Relaxed surfaces of La5AsS4 (I4/mmm)

Miller indices refer to the conventional cell with roughly a = 4.2 Å, c = 29.7 Å. A slab's termination, or an adsorbate's site, needn't be the most stable one. Unless it was free, the lattice is the bulk crystal's, which may come from another functional.

A (110) slab with H added as an adsorbate (3 As, 1 H, 15 La and 12 S atoms), relaxed in RPBE with the first 20 atoms held:
31
Lattice="5.9993 0 0 -2.9996 14.9894 0 0 0 21.6393" pbc="T T F"
As 3 0 6.35
S 0 3.049 6.505
S 3 6.02 6.485
S 0 8.969 6.485
S 3 11.941 6.505
La 0 0 6.624
La 3 3.024 6.744
La 0 11.966 6.744
La 0 6.015 6.784
La 3 8.974 6.784
As 0 0 9.57
La 3 0 9.57
La 0 3.046 9.57
S 3 3.015 9.57
S 0 6.016 9.57
La 3 6.008 9.57
La 0 8.982 9.57
S 3 8.973 9.57
La 3 11.944 9.57
S 0 11.975 9.57
La 2.991 3.018 12.397
La 0.075 5.98 12.357
La 5.924 0.02 12.521
S 0.246 8.862 12.497
La 3.208 9.096 12.503
La -0.196 11.868 12.547
S 2.764 12.057 12.48
S -0.008 3.038 12.635
S 3.082 6.043 12.639
As -0.081 14.972 12.781
H -1.509 10.446 13.928

A (110) slab with OH added as an adsorbate (3 As, 1 H, 15 La, 1 O and 12 S atoms), relaxed in RPBE with the first 20 atoms held:
32
Lattice="5.9993 0 0 -2.9996 14.9894 0 0 0 21.6393" pbc="T T F"
As 3 0 6.35
S 0 3.049 6.505
S 3 6.02 6.485
S 0 8.969 6.485
S 3 11.941 6.505
La 0 0 6.624
La 3 3.024 6.744
La 0 11.966 6.744
La 0 6.015 6.784
La 3 8.974 6.784
As 0 0 9.57
La 3 0 9.57
La 0 3.046 9.57
S 3 3.015 9.57
S 0 6.016 9.57
La 3 6.008 9.57
La 0 8.982 9.57
S 3 8.973 9.57
La 3 11.944 9.57
S 0 11.975 9.57
La 0 6.032 12.367
La 3 8.984 12.357
La 0 11.934 12.399
La 3 14.942 12.522
S 0 3.039 12.551
S 3 6.057 12.574
S 0 8.961 12.645
S 3 11.934 12.628
As 0 14.915 12.746
La 3 3.025 12.917
O 3 3.255 15.041
H 3 3.175 16.003

A (110) slab with OH added as an adsorbate (3 As, 1 H, 15 La, 1 O and 12 S atoms), relaxed in RPBE with the first 20 atoms held:
32
Lattice="5.9993 0 0 -2.9996 14.9894 0 0 0 21.6393" pbc="T T F"
As 3 0 6.35
S 0 3.049 6.505
S 3 6.02 6.485
S 0 8.969 6.485
S 3 11.941 6.505
La 0 0 6.624
La 3 3.024 6.744
La 0 11.966 6.744
La 0 6.015 6.784
La 3 8.974 6.784
As 0 0 9.57
La 3 0 9.57
La 0 3.046 9.57
S 3 3.015 9.57
S 0 6.016 9.57
La 3 6.008 9.57
La 0 8.982 9.57
S 3 8.973 9.57
La 3 11.944 9.57
S 0 11.975 9.57
La 2.987 3.022 12.394
La 0.089 5.97 12.353
La 5.909 0.049 12.516
S 0.294 8.848 12.476
La 3.242 9.078 12.537
S 2.708 12.102 12.465
S -0.011 3.041 12.636
S 3.098 6.043 12.64
La -0.212 11.861 12.582
As -0.099 14.969 12.788
O -1.514 10.441 14.198
H -2.165 11.041 14.606

A (110) slab (3 As, 15 La and 12 S atoms), relaxed in RPBE with the first 20 atoms held:
30
Lattice="5.9993 0 0 -2.9996 14.9894 0 0 0 21.6393" pbc="T T F"
As 3 0 6.35
S 0 3.049 6.505
S 3 6.02 6.485
S 0 8.969 6.485
S 3 11.941 6.505
La 0 0 6.624
La 3 3.024 6.744
La 0 11.966 6.744
La 0 6.015 6.784
La 3 8.974 6.784
As 0 0 9.57
La 3 0 9.57
La 0 3.046 9.57
S 3 3.015 9.57
S 0 6.016 9.57
La 3 6.008 9.57
La 0 8.982 9.57
S 3 8.973 9.57
La 3 11.944 9.57
S 0 11.975 9.57
La 3 3.02 12.4
La 0 6.023 12.359
La 3 8.967 12.359
La 0 11.967 12.4
La -3 14.988 12.513
S 0 3.053 12.63
S 3 11.936 12.631
S 3 6.016 12.651
S 0 8.974 12.651
As 3 0.001 12.794

A (001) slab (1 As, 5 La and 4 S atoms), relaxed in RPBE with the first 6 atoms held:
10
Lattice="4.2421 0 0 0 4.2421 0 0 0 27.6651" pbc="T T F"
S 0 0 6.45
La 2.121 2.121 6.743
La 0 0 9.498
S 2.121 2.121 9.563
S 0 0 12.511
La 2.121 2.121 12.495
As 2.121 2.121 15.523
La 0 0 15.557
La 2.121 2.121 18.446
S 0 0 18.673

A (001) slab with H added as an adsorbate (2 As, 1 H, 10 La and 8 S atoms), relaxed in RPBE with the first 12 atoms held:
21
Lattice="4.2421 4.2421 0 -4.2421 4.2421 0 0 0 27.6651" pbc="T T F"
S 0 0 6.45
S 0 4.242 6.45
La -2.121 2.121 6.743
La 2.121 2.121 6.743
La 0 0 9.498
La 0 4.242 9.498
S -2.121 2.121 9.563
S 2.121 2.121 9.563
S 0 0 12.511
La -2.121 2.121 12.495
La 2.121 2.121 12.495
S 0 4.242 12.511
As 2.12 2.149 15.57
La -4.226 4.243 15.556
La -0.018 4.243 15.555
As 2.12 6.337 15.57
S -4.015 4.243 18.505
S -0.231 4.243 18.504
La 2.119 2.316 18.588
La 2.119 6.169 18.588
H 2.118 4.243 19.935

A (001) slab with H added as an adsorbate (2 As, 1 H, 10 La and 8 S atoms), relaxed in RPBE with the first 12 atoms held:
21
Lattice="4.2421 4.2421 0 -4.2421 4.2421 0 0 0 27.6651" pbc="T T F"
S 0 0 6.49
S 0 4.242 6.49
La -2.121 2.121 6.708
La 2.121 2.121 6.708
La 0 0 9.62
As -2.121 2.121 9.62
As 2.121 2.121 9.62
La 0 4.242 9.62
S 0 0 12.654
La -2.121 2.121 12.67
La 2.121 2.121 12.67
S 0 4.242 12.654
La -4.239 4.242 15.646
La -0.003 4.242 15.646
S 2.121 2.129 15.672
S 2.121 6.356 15.672
La 2.123 2.342 18.594
S -3.992 4.242 18.559
S -0.247 4.242 18.559
La 2.123 6.142 18.593
H 2.122 4.242 19.96

A (001) slab with H added as an adsorbate (2 As, 1 H, 10 La and 8 S atoms), relaxed in RPBE with the first 12 atoms held:
21
Lattice="4.2421 4.2421 0 -4.2421 4.2421 0 0 0 27.6651" pbc="T T F"
S 0 0 6.45
S 0 4.242 6.45
La -2.121 2.121 6.743
La 2.121 2.121 6.743
La 0 0 9.498
La 0 4.242 9.498
S -2.121 2.121 9.563
S 2.121 2.121 9.563
S 0 0 12.511
La -2.121 2.121 12.495
La 2.121 2.121 12.495
S 0 4.242 12.511
As 2.12 2.12 15.545
La -0.008 4.234 15.558
La 4.235 4.235 15.561
As 2.113 6.356 15.592
La 2.091 6.333 18.547
S 0.006 0.006 18.554
S -0.034 4.208 18.582
La 2.107 2.107 18.754
H 2.543 2.543 20.807

A (001) slab with OH added as an adsorbate (2 As, 1 H, 10 La, 1 O and 8 S atoms), relaxed in RPBE with the first 12 atoms held:
22
Lattice="4.2421 4.2421 0 -4.2421 4.2421 0 0 0 27.6651" pbc="T T F"
S 0 0 6.49
S 0 4.242 6.49
La -2.121 2.121 6.708
La 2.121 2.121 6.708
La 0 0 9.62
As -2.121 2.121 9.62
As 2.121 2.121 9.62
La 0 4.242 9.62
S 0 0 12.654
La -2.121 2.121 12.67
La 2.121 2.121 12.67
S 0 4.242 12.654
La 0 0 15.637
S -2.121 2.121 15.624
La 0 4.242 15.637
S 2.121 2.121 15.714
La 2.121 6.362 18.445
S -4.242 4.241 18.605
S -0.001 4.241 18.605
La 2.121 2.12 18.937
O 2.121 2.129 21.069
H 2.121 2.145 22.034

A (001) slab with OH added as an adsorbate (2 As, 1 H, 10 La, 1 O and 8 S atoms), relaxed in RPBE with the first 12 atoms held:
22
Lattice="4.2421 4.2421 0 -4.2421 4.2421 0 0 0 27.6651" pbc="T T F"
S 0 0 6.45
S 0 4.242 6.45
La -2.121 2.121 6.743
La 2.121 2.121 6.743
La 0 0 9.498
La 0 4.242 9.498
S -2.121 2.121 9.563
S 2.121 2.121 9.563
S 0 0 12.511
La -2.121 2.121 12.495
La 2.121 2.121 12.495
S 0 4.242 12.511
La 0 0 15.555
As -2.121 2.122 15.567
As 2.121 2.121 15.557
La 0 4.242 15.555
La -2.121 2.121 18.484
S 0.001 0.001 18.57
S -0.001 4.243 18.57
La 2.121 2.122 18.883
O 2.12 2.138 21.027
H 2.119 2.163 21.993

A (001) slab (2 As, 10 La and 8 S atoms), relaxed in RPBE with the first 12 atoms held:
20
Lattice="4.2421 4.2421 0 -4.2421 4.2421 0 0 0 27.6651" pbc="T T F"
S 0 0 6.49
S 0 4.242 6.49
La -2.121 2.121 6.708
La 2.121 2.121 6.708
La 0 0 9.62
As -2.121 2.121 9.62
As 2.121 2.121 9.62
La 0 4.242 9.62
S 0 0 12.654
La -2.121 2.121 12.67
La 2.121 2.121 12.67
S 0 4.242 12.654
S -2.121 2.121 15.609
S 2.121 2.121 15.607
La 0 0 15.694
La 0 4.242 15.694
La -2.121 2.121 18.439
La 2.121 2.121 18.44
S 0 0 18.731
S 0 4.242 18.731
